Relaxed structures from a DFT study of SiH2OC(CF3)(CHC(CF3)(O)) adsorbed on Cu(111)

They can include metastable forms and reference structures, such as a clean host or a free molecule. Learned potentials proposed many of the starting structures, and made any amorphous part.

A slab (C5Cu100F6H3O2Si), relaxed in rev-vdW-DF2 with the first 50 atoms held:
117
Lattice="12.7551 0 0 -6.3776 11.0463 0 0 0 25" pbc="T T F"
Cu 1.275 0.736 6
Cu 3.826 0.736 6
Cu 6.378 0.736 6
Cu 8.929 0.736 6
Cu 11.48 0.736 6
Cu 0 2.946 6
Cu 2.551 2.946 6
Cu 5.102 2.946 6
Cu 7.653 2.946 6
Cu 10.204 2.946 6
Cu -1.276 5.155 6
Cu 1.275 5.155 6
Cu 3.826 5.155 6
Cu 6.378 5.155 6
Cu 8.929 5.155 6
Cu -2.551 7.364 6
Cu 0 7.364 6
Cu 2.551 7.364 6
Cu 5.102 7.364 6
Cu 7.653 7.364 6
Cu -3.827 9.573 6
Cu -1.276 9.573 6
Cu 1.275 9.573 6
Cu 3.826 9.573 6
Cu 6.378 9.573 6
Cu 0 0 8.083
Cu 2.551 0 8.083
Cu 5.102 0 8.083
Cu 7.653 0 8.083
Cu 10.204 0 8.083
Cu -1.276 2.209 8.083
Cu 1.276 2.209 8.083
Cu 3.826 2.209 8.083
Cu 6.378 2.209 8.083
Cu 8.929 2.209 8.083
Cu -2.551 4.418 8.083
Cu 0 4.418 8.083
Cu 2.551 4.418 8.083
Cu 5.102 4.418 8.083
Cu 7.653 4.418 8.083
Cu -3.827 6.628 8.083
Cu -1.276 6.628 8.083
Cu 1.275 6.628 8.083
Cu 3.826 6.628 8.083
Cu 6.378 6.628 8.083
Cu -5.102 8.837 8.083
Cu -2.551 8.837 8.083
Cu 0 8.837 8.083
Cu 2.551 8.837 8.083
Cu 5.102 8.837 8.083
Cu -0.005 1.479 10.141
Cu 2.541 1.48 10.148
Cu 5.093 1.471 10.147
Cu 10.202 1.475 10.141
Cu 3.82 3.686 10.145
Cu 6.367 3.685 10.149
Cu 8.918 3.678 10.14
Cu 5.092 5.897 10.148
Cu 7.647 5.896 10.146
Cu 3.832 8.107 10.134
Cu 6.379 8.108 10.145
Cu -5.107 10.313 10.146
Cu -2.556 10.318 10.127
Cu 0.017 10.307 10.139
Cu 5.1 10.316 10.139
Cu 7.64 1.468 10.155
Cu -1.283 3.694 10.154
Cu 1.261 3.708 10.178
Cu -2.554 5.901 10.172
Cu -0.019 5.888 10.179
Cu 2.525 5.889 10.164
Cu -3.812 8.097 10.175
Cu -1.279 8.087 10.185
Cu 1.265 8.114 10.173
Cu 2.537 10.302 10.172
Cu 1.261 0.739 12.208
Cu 11.469 0.733 12.204
Cu 3.793 0.763 12.211
Cu 6.346 0.756 12.221
Cu 8.925 0.758 12.198
Cu -0.021 2.918 12.187
Cu 7.622 2.939 12.211
Cu 10.168 2.925 12.204
Cu 2.543 2.952 12.209
Cu 5.084 2.955 12.21
Cu 8.865 5.136 12.195
Cu 3.832 5.155 12.21
Cu 6.358 5.155 12.214
Cu 0.031 7.404 12.215
Cu 2.62 7.379 12.168
Cu 5.115 7.369 12.214
Cu 7.627 7.367 12.207
Cu -3.844 9.59 12.201
Cu -1.31 9.633 12.165
Cu 3.855 9.585 12.205
Cu 6.377 9.58 12.212
Cu -1.382 5.089 12.26
Cu 1.286 5.158 12.289
Cu -2.596 7.373 12.302
Cu 1.325 9.596 12.316
O 0.254 6.166 13.859
H 1.325 9.495 14.114
C -0.932 5.631 14.22
Si -0.211 9.86 14.182
C -2.033 6.514 14.636
F 0.154 3.55 14.797
H -2.979 6.014 14.856
C -1.936 7.827 15.022
O -0.809 8.536 15.079
H -0.217 11 15.145
C -0.801 4.439 15.178
F -3.268 9.796 15.215
F -1.966 3.758 15.315
F -4.292 7.873 15.464
C -3.124 8.52 15.673
F -0.444 4.873 16.415
F -2.937 8.611 17.012

A slab (C5Cu100F6H3O2Si), relaxed in rev-vdW-DF2 with the first 50 atoms held:
117
Lattice="12.7551 0 0 -6.3776 11.0463 0 0 0 25" pbc="T T F"
Cu 1.275 0.736 6
Cu 3.826 0.736 6
Cu 6.378 0.736 6
Cu 8.929 0.736 6
Cu 11.48 0.736 6
Cu 0 2.946 6
Cu 2.551 2.946 6
Cu 5.102 2.946 6
Cu 7.653 2.946 6
Cu 10.204 2.946 6
Cu -1.276 5.155 6
Cu 1.275 5.155 6
Cu 3.826 5.155 6
Cu 6.378 5.155 6
Cu 8.929 5.155 6
Cu -2.551 7.364 6
Cu 0 7.364 6
Cu 2.551 7.364 6
Cu 5.102 7.364 6
Cu 7.653 7.364 6
Cu -3.827 9.573 6
Cu -1.276 9.573 6
Cu 1.275 9.573 6
Cu 3.826 9.573 6
Cu 6.378 9.573 6
Cu 0 0 8.083
Cu 2.551 0 8.083
Cu 5.102 0 8.083
Cu 7.653 0 8.083
Cu 10.204 0 8.083
Cu -1.276 2.209 8.083
Cu 1.276 2.209 8.083
Cu 3.826 2.209 8.083
Cu 6.378 2.209 8.083
Cu 8.929 2.209 8.083
Cu -2.551 4.418 8.083
Cu 0 4.418 8.083
Cu 2.551 4.418 8.083
Cu 5.102 4.418 8.083
Cu 7.653 4.418 8.083
Cu -3.827 6.628 8.083
Cu -1.276 6.628 8.083
Cu 1.275 6.628 8.083
Cu 3.826 6.628 8.083
Cu 6.378 6.628 8.083
Cu -5.102 8.837 8.083
Cu -2.551 8.837 8.083
Cu 0 8.837 8.083
Cu 2.551 8.837 8.083
Cu 5.102 8.837 8.083
Cu -0.006 1.478 10.148
Cu 2.542 1.477 10.146
Cu 5.098 1.476 10.147
Cu -2.538 5.9 10.121
Cu -0.001 5.897 10.118
Cu 7.633 5.898 10.116
Cu 3.825 8.103 10.147
Cu -2.558 10.311 10.14
Cu 0 10.316 10.145
Cu 2.548 10.314 10.139
Cu 7.652 1.498 10.171
Cu 10.194 1.49 10.16
Cu -1.299 3.693 10.178
Cu 1.262 3.696 10.158
Cu 3.827 3.685 10.15
Cu 6.389 3.684 10.193
Cu 8.905 3.681 10.196
Cu 2.538 5.895 10.158
Cu 5.099 5.892 10.156
Cu -3.834 8.096 10.155
Cu -1.276 8.093 10.159
Cu 1.269 8.099 10.154
Cu 6.381 8.1 10.165
Cu -5.108 10.313 10.151
Cu 5.097 10.314 10.15
Cu 8.937 5.25 12.127
Cu 1.262 0.741 12.212
Cu 3.804 0.735 12.198
Cu 6.358 0.719 12.19
Cu 8.927 0.716 12.185
Cu 11.471 0.738 12.211
Cu -0.012 2.931 12.209
Cu 5.064 2.944 12.204
Cu 2.529 2.954 12.204
Cu -1.275 5.184 12.233
Cu 1.268 5.168 12.246
Cu 3.81 5.163 12.209
Cu 6.354 5.184 12.225
Cu -2.562 7.408 12.226
Cu -0.002 7.379 12.247
Cu 2.566 7.382 12.21
Cu 5.091 7.379 12.22
Cu -3.841 9.59 12.21
Cu -1.285 9.58 12.2
Cu 1.27 9.573 12.199
Cu 3.823 9.58 12.214
Cu 6.371 9.578 12.218
Cu 10.188 2.962 12.266
Cu 7.646 7.37 12.262
Cu 7.608 2.919 12.386
H 0.005 5.916 13.162
Si 8.431 5.709 14.327
C 7.601 3.192 14.458
O 7.271 4.54 14.729
C 8.984 2.823 14.813
H 9.208 1.761 14.922
F 5.307 2.652 14.908
F 6.77 1.014 14.994
O 9.8 5.065 15.15
C 6.592 2.346 15.226
C 9.941 3.727 15.179
F -0.437 3.911 15.182
H 8.082 6.897 15.15
F 11.452 1.959 15.665
C -1.493 3.294 15.777
F 6.709 2.525 16.564
F -1.44 3.611 17.092

A slab (C5Cu100F6H3O2Si), relaxed in rev-vdW-DF2 with the first 50 atoms held:
117
Lattice="12.7551 0 0 -6.3776 11.0463 0 0 0 25" pbc="T T F"
Cu 1.275 0.736 6
Cu 3.826 0.736 6
Cu 6.378 0.736 6
Cu 8.929 0.736 6
Cu 11.48 0.736 6
Cu 0 2.946 6
Cu 2.551 2.946 6
Cu 5.102 2.946 6
Cu 7.653 2.946 6
Cu 10.204 2.946 6
Cu -1.276 5.155 6
Cu 1.275 5.155 6
Cu 3.826 5.155 6
Cu 6.378 5.155 6
Cu 8.929 5.155 6
Cu -2.551 7.364 6
Cu 0 7.364 6
Cu 2.551 7.364 6
Cu 5.102 7.364 6
Cu 7.653 7.364 6
Cu -3.827 9.573 6
Cu -1.276 9.573 6
Cu 1.275 9.573 6
Cu 3.826 9.573 6
Cu 6.378 9.573 6
Cu 0 0 8.083
Cu 2.551 0 8.083
Cu 5.102 0 8.083
Cu 7.653 0 8.083
Cu 10.204 0 8.083
Cu -1.276 2.209 8.083
Cu 1.276 2.209 8.083
Cu 3.826 2.209 8.083
Cu 6.378 2.209 8.083
Cu 8.929 2.209 8.083
Cu -2.551 4.418 8.083
Cu 0 4.418 8.083
Cu 2.551 4.418 8.083
Cu 5.102 4.418 8.083
Cu 7.653 4.418 8.083
Cu -3.827 6.628 8.083
Cu -1.276 6.628 8.083
Cu 1.275 6.628 8.083
Cu 3.826 6.628 8.083
Cu 6.378 6.628 8.083
Cu -5.102 8.837 8.083
Cu -2.551 8.837 8.083
Cu 0 8.837 8.083
Cu 2.551 8.837 8.083
Cu 5.102 8.837 8.083
Cu -0.01 1.475 10.142
Cu 2.545 1.474 10.138
Cu 5.104 1.479 10.141
Cu 7.647 1.481 10.141
Cu 10.198 1.47 10.14
Cu -1.285 3.682 10.146
Cu 1.269 3.682 10.147
Cu 3.827 3.681 10.141
Cu 6.369 3.688 10.118
Cu -0.01 5.892 10.145
Cu 2.543 5.892 10.147
Cu -1.282 8.103 10.138
Cu 1.273 8.106 10.143
Cu -2.556 10.312 10.133
Cu -0.001 10.318 10.133
Cu 2.547 10.313 10.137
Cu 8.911 3.707 10.172
Cu -2.579 5.882 10.178
Cu 5.1 5.905 10.162
Cu 7.657 5.922 10.203
Cu -3.845 8.101 10.153
Cu 3.833 8.093 10.164
Cu 6.369 8.103 10.247
Cu -5.129 10.298 10.175
Cu 5.119 10.293 10.181
Cu 6.365 0.737 12.209
Cu 8.906 0.75 12.2
Cu 1.271 0.774 12.195
Cu 3.827 0.758 12.19
Cu 11.466 0.758 12.207
Cu 2.531 2.941 12.209
Cu 5.076 2.932 12.207
Cu 7.617 2.92 12.196
Cu 10.2 2.931 12.197
Cu -0.012 2.951 12.213
Cu -1.269 5.148 12.205
Cu 1.252 5.147 12.212
Cu 3.775 5.109 12.193
Cu 6.337 5.108 12.186
Cu -2.521 7.378 12.178
Cu -0.011 7.369 12.206
Cu 2.49 7.352 12.196
Cu -3.789 9.631 12.164
Cu -1.261 9.59 12.183
Cu 1.254 9.582 12.196
Cu 3.783 9.603 12.163
Cu 8.946 5.142 12.334
Cu 5.036 7.294 12.262
Cu 7.717 7.46 12.345
Cu 6.377 9.636 12.381
H 8.996 5.033 14.066
Si 7.407 5.192 14.213
O 4.616 7.782 14.175
C 7.621 7.888 14.397
C 6.655 9.009 14.52
C 5.267 8.795 14.615
F -3.367 9.483 14.766
O 7.172 6.677 14.966
F -2.842 7.36 14.956
H -5.723 9.93 14.971
F 3.174 9.893 15.048
C -3.847 8.256 15.141
H 7.086 4.221 15.296
C 4.456 9.788 15.472
F 4.99 11.036 15.48
F -4.056 8.324 16.476
F 4.421 9.352 16.753

A slab (C5Cu100F6H3O2Si), relaxed in rev-vdW-DF2 with the first 50 atoms held:
117
Lattice="12.7551 0 0 -6.3776 11.0463 0 0 0 25" pbc="T T F"
Cu 1.275 0.736 6
Cu 3.826 0.736 6
Cu 6.378 0.736 6
Cu 8.929 0.736 6
Cu 11.48 0.736 6
Cu 0 2.946 6
Cu 2.551 2.946 6
Cu 5.102 2.946 6
Cu 7.653 2.946 6
Cu 10.204 2.946 6
Cu -1.276 5.155 6
Cu 1.275 5.155 6
Cu 3.826 5.155 6
Cu 6.378 5.155 6
Cu 8.929 5.155 6
Cu -2.551 7.364 6
Cu 0 7.364 6
Cu 2.551 7.364 6
Cu 5.102 7.364 6
Cu 7.653 7.364 6
Cu -3.827 9.573 6
Cu -1.276 9.573 6
Cu 1.275 9.573 6
Cu 3.826 9.573 6
Cu 6.378 9.573 6
Cu 0 0 8.083
Cu 2.551 0 8.083
Cu 5.102 0 8.083
Cu 7.653 0 8.083
Cu 10.204 0 8.083
Cu -1.276 2.209 8.083
Cu 1.276 2.209 8.083
Cu 3.826 2.209 8.083
Cu 6.378 2.209 8.083
Cu 8.929 2.209 8.083
Cu -2.551 4.418 8.083
Cu 0 4.418 8.083
Cu 2.551 4.418 8.083
Cu 5.102 4.418 8.083
Cu 7.653 4.418 8.083
Cu -3.827 6.628 8.083
Cu -1.276 6.628 8.083
Cu 1.275 6.628 8.083
Cu 3.826 6.628 8.083
Cu 6.378 6.628 8.083
Cu -5.102 8.837 8.083
Cu -2.551 8.837 8.083
Cu 0 8.837 8.083
Cu 2.551 8.837 8.083
Cu 5.102 8.837 8.083
Cu 7.65 1.479 10.143
Cu 10.198 1.478 10.147
Cu -1.284 3.685 10.147
Cu 1.265 3.681 10.145
Cu 6.377 3.686 10.142
Cu 8.928 3.685 10.144
Cu -0.006 5.894 10.149
Cu 2.545 5.894 10.15
Cu 7.647 5.892 10.139
Cu 1.271 8.105 10.147
Cu 6.37 8.105 10.142
Cu -5.113 10.312 10.13
Cu 0 10.313 10.141
Cu 0.004 1.471 10.152
Cu 2.557 1.47 10.159
Cu 5.085 1.47 10.177
Cu 3.821 3.683 10.15
Cu -2.557 5.912 10.176
Cu 5.096 5.893 10.15
Cu -3.819 8.102 10.179
Cu -1.293 8.095 10.172
Cu 3.82 8.104 10.15
Cu -2.559 10.328 10.171
Cu 2.547 10.315 10.15
Cu 5.095 10.319 10.15
Cu 1.23 0.735 12.225
Cu 6.402 0.745 12.204
Cu 8.925 0.743 12.213
Cu 11.454 0.743 12.213
Cu -0.018 2.953 12.214
Cu 2.529 2.974 12.197
Cu 5.105 2.979 12.2
Cu 7.646 2.952 12.207
Cu 10.192 2.95 12.213
Cu -1.278 5.149 12.203
Cu 8.903 5.147 12.188
Cu 1.266 5.162 12.212
Cu 3.814 5.164 12.214
Cu 6.364 5.164 12.21
Cu 0.015 7.364 12.2
Cu 2.546 7.367 12.215
Cu 5.082 7.366 12.216
Cu 7.611 7.361 12.187
Cu -3.863 9.585 12.196
Cu -1.252 9.583 12.181
Cu 1.277 9.576 12.214
Cu 3.811 9.576 12.215
Cu 6.339 9.567 12.198
Cu 3.868 0.759 12.316
Cu -2.566 7.367 12.328
H 3.936 0.796 14.109
Si 2.379 0.564 14.196
O -2.607 7.59 14.42
O -3.896 10.053 14.975
H 1.979 1.499 15.287
C -3.354 7.214 15.345
F 8.518 4.991 15.396
F -2.059 5.198 15.42
F 6.204 10.674 15.599
C -3.203 5.753 15.849
C -4.627 9.302 15.758
C -4.382 7.97 15.983
C 6.978 9.997 16.487
H 7.749 7.461 16.715
F -3.221 5.694 17.202
F 6.187 9.135 17.15
F -5.3 10.899 17.378
